Relaxed structures from a DFT study of the 180° domain wall on (11-20) in wurtzite GaN

They can include metastable forms and reference structures, such as a clean host or a free molecule. Learned potentials proposed many of the starting structures, and made any amorphous part.

The unit cell (GaN), relaxed in r2SCAN+rVV10:
{"group": "P6_3mc", "cell": {"a": 3.304, "c": 5.074}, "sites": [["Ga", "2b", "1/3", "2/3", 0.0571], ["N", "2b", "1/3", "2/3", 0.4429]]}

The unit cell (GaN), relaxed in LDA:
{"group": "P6_3mc", "cell": {"a": 3.279, "c": 5.04}, "sites": [["Ga", "2b", "1/3", "2/3", 0.0571], ["N", "2b", "1/3", "2/3", 0.4429]]}

The unit cell (GaN), relaxed in HSE06:
{"group": "P6_3mc", "cell": {"a": 3.312, "c": 5.078}, "sites": [["Ga", "2b", "1/3", "2/3", 0.0569], ["N", "2b", "1/3", "2/3", 0.4431]]}

The unit cell (GaN), relaxed in r2SCAN:
{"group": "P6_3mc", "cell": {"a": 3.311, "c": 5.087}, "sites": [["Ga", "2b", "1/3", "2/3", 0.0573], ["N", "2b", "1/3", "2/3", 0.4427]]}

The unit cell (GaN), relaxed in PBEsol:
{"group": "P6_3mc", "cell": {"a": 3.31, "c": 5.086}, "sites": [["Ga", "2b", "1/3", "2/3", 0.0572], ["N", "2b", "1/3", "2/3", 0.4428]]}
